Relaxed crystal structures

In3Se4 (R-3m), relaxed in PBEsol:
{"group": "R-3m", "cell": {"a": 3.986, "c": 38.007}, "sites": [["In", "3a", 0, 0, 0], ["In", "6c", 0, 0, 0.4265], ["Se", "6c", 0, 0, 0.1278], ["Se", "6c", 0, 0, 0.2903]]}

In3Se2 (R-3m), relaxed in r2SCAN+rVV10:
{"group": "R-3m", "cell": {"a": 4.075, "c": 27.478}, "sites": [["In", "3a", 0, 0, 0], ["In", "6c", 0, 0, 0.2048], ["Se", "6c", 0, 0, 0.4055]]}

In3Se2 (R-3m), relaxed in r2SCAN+rVV10:
{"group": "R-3m", "cell": {"a": 3.901, "c": 32.567}, "sites": [["In", "3a", 0, 0, 0], ["In", "6c", 0, 0, 0.4572], ["Se", "6c", 0, 0, 0.2535]]}
